Relaxed structures: Fm-3m SrO(100) on R-3m B(10-11)

5 cells of SrO(100) on 3 of B(10-11), with [001] along [1-10-1]; the film is strained by +0.7% and −3.1% in the plane and +0.8% along its normal. The learned potential PET-MAD placed the film on the substrate, for up to three pairs of terminations. DFT then relaxed up to 6 Å on each side of the interface, with the rest of the substrate held and the rest of the film rigid, and the same atoms of each slab alone.

The interface (144 B, 35 O and 35 Sr atoms), relaxed in r2SCAN+rVV10:
214
Lattice="2.448 4.4025 0 -12.24 4.4025 0 0 0 46.08" pbc="T T F"
B -2.447 1.077 6.735
B -9.791 5.48 6.735
B -4.895 5.48 6.735
B -7.342 2.673 6.783
B -2.446 2.673 6.783
B -9.79 7.075 6.783
B -4 1.88 7.171
B -0.899 1.881 7.172
B 0.896 1.88 7.171
B -8.243 6.283 7.172
B -6.448 6.282 7.171
B -3.347 6.283 7.172
B -10.682 4.809 8.03
B -8.904 4.809 8.031
B -5.786 4.809 8.03
B -4.008 4.809 8.031
B -0.89 4.809 8.03
B 0.888 4.809 8.031
B -8.218 3.313 8.096
B -6.468 3.313 8.097
B -3.322 3.313 8.096
B -1.572 3.313 8.097
B 1.574 3.313 8.096
B -8.916 7.715 8.097
B -3.889 1.838 8.962
B -1.005 1.838 8.963
B 1.007 1.838 8.962
B -8.349 6.241 8.963
B -6.337 6.24 8.962
B -3.453 6.241 8.963
B -2.448 0.91 9.446
B -9.792 5.313 9.446
B -4.896 5.313 9.446
B -7.344 2.693 9.533
B -2.448 2.693 9.533
B -9.792 7.095 9.533
B -4.895 2.365 10.569
B 0.001 2.365 10.569
B -7.343 6.767 10.569
B -9.792 4.169 10.662
B -4.896 4.169 10.662
B 0 4.169 10.662
B -8.349 3.222 11.145
B -6.339 3.222 11.145
B -3.453 3.222 11.145
B -1.443 3.222 11.145
B 1.443 3.222 11.145
B -8.787 7.624 11.145
B -4.025 1.753 11.992
B -0.871 1.753 11.992
B 0.871 1.752 11.992
B -8.215 6.155 11.992
B -6.473 6.155 11.992
B -3.319 6.155 11.992
B -10.663 4.649 12.072
B -8.921 4.649 12.072
B -5.767 4.649 12.072
B -4.025 4.649 12.072
B -0.871 4.649 12.072
B 0.871 4.649 12.072
B -8.349 3.18 12.919
B -6.339 3.18 12.919
B -3.453 3.18 12.919
B -1.443 3.18 12.919
B 1.443 3.18 12.919
B -8.787 7.583 12.919
B -4.896 2.237 13.421
B 0 2.237 13.421
B -7.344 6.639 13.421
B -9.792 4.024 13.513
B -4.896 4.024 13.513
B 0 4.024 13.513
B -7.344 3.739 14.567
B -2.448 3.739 14.567
B -9.792 8.141 14.567
B 0 1.123 14.659
B -7.344 5.526 14.659
B -2.448 5.526 14.659
B -10.797 4.583 15.161
B -8.787 4.583 15.161
B -5.901 4.583 15.161
B -3.891 4.583 15.161
B -1.005 4.583 15.161
B 1.005 4.583 15.161
B -8.215 3.114 16.008
B -6.473 3.114 16.008
B -3.319 3.114 16.008
B -1.577 3.114 16.008
B 1.577 3.114 16.008
B -8.921 7.516 16.008
B -4.025 1.608 16.088
B -0.871 1.608 16.088
B 0.871 1.608 16.088
B -8.215 6.01 16.088
B -6.473 6.01 16.088
B -3.319 6.01 16.088
B -10.797 4.541 16.935
B -8.787 4.541 16.935
B -5.901 4.541 16.935
B -3.891 4.541 16.935
B -1.005 4.541 16.935
B 1.005 4.541 16.935
B -7.349 3.601 17.439
B -2.445 3.597 17.434
B -9.789 8.008 17.433
B 0.004 0.988 17.529
B -7.349 5.387 17.526
B -2.445 5.385 17.526
B -9.789 5.106 18.572
B -4.907 5.094 18.553
B 0.002 5.087 18.598
B -2.437 2.49 18.673
B -9.792 6.876 18.657
B -4.901 6.894 18.697
B -3.868 1.521 19.143
B -8.332 5.936 19.127
B -3.458 5.939 19.117
B -11.249 5.954 19.121
B -1.039 1.55 19.196
B -6.327 5.942 19.189
B -10.67 4.487 20.007
B -8.908 4.462 20.042
B -5.75 4.473 20.033
B -4.024 4.469 19.96
B -6.455 2.953 20.117
B -3.345 2.957 20.068
B -1.609 2.974 20.146
B 1.561 3.009 20.071
B -0.868 4.471 20.072
B 0.856 4.503 20.074
B -8.89 7.391 20.055
B -8.2 2.957 20.157
B -3.998 1.495 20.867
B -0.942 1.516 20.937
B -11.33 5.932 20.885
B -8.251 5.907 20.897
B -3.342 5.88 20.855
B -6.4 5.895 20.957
B -4.814 5.04 21.334
B -9.808 5.175 21.303
B -9.78 6.723 21.369
B -2.665 2.445 21.605
B 0.015 5.016 21.591
B -4.784 6.733 21.648
O -2.862 3.043 22.923
O 0.037 4.378 22.93
O -7.113 2.751 23.057
Sr -2.232 5.43 23.343
Sr -0.798 1.988 23.509
Sr -9.294 3.872 23.588
Sr -6.048 4.857 23.657
Sr -9.987 7.321 23.965
O -7.953 6.085 24.191
O -11.263 5.055 24.265
O -2.223 5.556 26.219
O -5.575 4.634 26.302
O -1.276 2.112 26.443
Sr -3.421 3.342 26.382
Sr -6.895 2.488 26.456
Sr 0.003 4.277 26.512
Sr -7.87 6.012 26.516
O -8.982 3.75 26.575
Sr -11.231 5.114 26.562
O -10.138 7.379 26.557
Sr -1.234 2.046 29.061
O -6.865 2.487 29.061
O -3.437 3.367 29.061
Sr -9.068 3.807 29.061
O -0.01 4.247 29.061
Sr -5.641 4.688 29.061
O -11.271 5.128 29.061
Sr -2.213 5.568 29.061
O -7.844 6.008 29.061
Sr -10.047 7.329 29.061
O -1.234 2.046 31.657
Sr -6.865 2.487 31.657
Sr -3.437 3.367 31.657
O -9.068 3.807 31.657
Sr -0.01 4.247 31.657
O -5.641 4.688 31.657
Sr -11.271 5.128 31.657
O -2.213 5.568 31.657
Sr -7.844 6.008 31.657
O -10.047 7.329 31.657
Sr -1.234 2.046 34.253
O -6.865 2.487 34.253
O -3.437 3.367 34.253
Sr -9.068 3.807 34.253
O -0.01 4.247 34.253
Sr -5.641 4.688 34.253
O -11.271 5.128 34.253
Sr -2.213 5.568 34.253
O -7.844 6.008 34.253
Sr -10.047 7.329 34.253
O -1.236 2.047 36.846
Sr -6.864 2.487 36.848
Sr -3.437 3.367 36.848
O -9.069 3.808 36.846
Sr -0.01 4.248 36.848
O -5.642 4.689 36.846
Sr -11.271 5.128 36.848
O -2.215 5.569 36.846
Sr -7.844 6.009 36.848
O -10.049 7.33 36.846
O -6.866 2.482 39.342
O -3.438 3.363 39.342
O -0.011 4.243 39.342
O -11.272 5.124 39.342
O -7.845 6.004 39.342
Sr -1.235 2.045 39.418
Sr -9.069 3.806 39.418
Sr -5.642 4.687 39.418
Sr -2.215 5.567 39.418
Sr -10.048 7.328 39.418

The strained slab of Fm-3m SrO(100) alone (35 O and 35 Sr atoms), relaxed in r2SCAN+rVV10:
70
Lattice="2.448 4.4025 0 -12.24 4.4025 0 0 0 28.8" pbc="T T F"
Sr -1.213 2.03 6.657
O -6.843 2.47 6.719
O -3.416 3.35 6.719
Sr -9.047 3.792 6.657
O 0.011 4.231 6.719
Sr -5.619 4.672 6.657
O -11.249 5.111 6.719
Sr -2.192 5.553 6.657
O -7.822 5.992 6.719
Sr -10.026 7.314 6.657
O -1.213 2.031 9.193
Sr -6.843 2.471 9.22
Sr -3.416 3.352 9.22
O -9.046 3.792 9.193
Sr 0.011 4.232 9.22
O -5.619 4.672 9.193
Sr -11.25 5.113 9.22
O -2.192 5.553 9.193
Sr -7.822 5.993 9.22
O -10.026 7.314 9.193
Sr -1.212 2.031 11.804
O -6.842 2.472 11.804
O -3.415 3.352 11.804
Sr -9.046 3.792 11.804
O 0.012 4.233 11.804
Sr -5.618 4.673 11.804
O -11.249 5.113 11.804
Sr -2.191 5.553 11.804
O -7.822 5.994 11.804
Sr -10.025 7.314 11.804
O -1.212 2.031 14.4
Sr -6.842 2.472 14.4
Sr -3.415 3.352 14.4
O -9.046 3.792 14.4
Sr 0.012 4.233 14.4
O -5.618 4.673 14.4
Sr -11.249 5.113 14.4
O -2.191 5.553 14.4
Sr -7.822 5.994 14.4
O -10.025 7.314 14.4
Sr -1.212 2.031 16.996
O -6.842 2.472 16.996
O -3.415 3.352 16.996
Sr -9.046 3.792 16.996
O 0.012 4.233 16.996
Sr -5.618 4.673 16.996
O -11.249 5.113 16.996
Sr -2.191 5.553 16.996
O -7.822 5.994 16.996
Sr -10.025 7.314 16.996
O -1.214 2.033 19.589
Sr -6.842 2.472 19.591
Sr -3.415 3.352 19.591
O -9.047 3.793 19.589
Sr 0.012 4.233 19.591
O -5.62 4.674 19.589
Sr -11.249 5.114 19.591
O -2.193 5.554 19.589
Sr -7.822 5.994 19.591
O -10.027 7.316 19.589
O -6.844 2.467 22.085
O -3.416 3.348 22.085
O 0.011 4.228 22.085
O -11.25 5.109 22.085
O -7.823 5.989 22.085
Sr -1.213 2.03 22.161
Sr -9.047 3.791 22.161
Sr -5.62 4.672 22.161
Sr -2.192 5.552 22.161
Sr -10.026 7.313 22.161
